Relaxed structures from a DFT study of gaseous InH(NMe2); name: (dimethylamido)hydridoindium

They can include metastable forms and fragments. An ion may have rearranged or come apart. Learned potentials proposed many of the starting structures.

The neutral form of InH(NMe2) (2 C, 7 H, 1 In and 1 N atoms, doublet), relaxed in ωB97X-D3(BJ):
11
pbc="F F F"
In -2.178 0.671 -0.304
H -2.349 1.591 -1.789
C 0.086 -0.755 1.245
N -0.301 0.017 0.087
C 0.81 0.289 -0.801
H 0.85 -0.235 1.844
H -0.776 -0.939 1.893
H 0.507 -1.731 0.961
H 0.483 0.876 -1.664
H 1.263 -0.64 -1.181
H 1.606 0.856 -0.293

The cation of InH(NMe2) (2 C, 7 H, 1 In and 1 N atoms, charge +1, singlet), relaxed in ωB97X-D3(BJ):
11
pbc="F F F"
In -1.856 0.769 -0.653
H -3.3 1.364 -1.159
C -0.01 -0.646 1.207
N -0.171 0.072 -0.06
C 1.063 0.21 -0.837
H 0.705 -0.122 1.848
H -0.957 -0.723 1.747
H 0.359 -1.659 1.021
H 0.89 0.751 -1.771
H 1.464 -0.777 -1.085
H 1.812 0.761 -0.259

The anion of InH(NMe2) (2 C, 7 H, 1 In and 1 N atoms, charge -1, singlet), relaxed in ωB97X-D3(BJ):
11
pbc="F F F"
In -2.383 0.636 -0.168
H -1.996 1.522 -1.796
C 0.092 -0.742 1.214
N -0.337 0.025 0.082
C 0.757 0.304 -0.801
H 0.869 -0.225 1.816
H -0.754 -0.949 1.879
H 0.536 -1.72 0.929
H 0.408 0.89 -1.655
H 1.237 -0.618 -1.194
H 1.572 0.876 -0.306
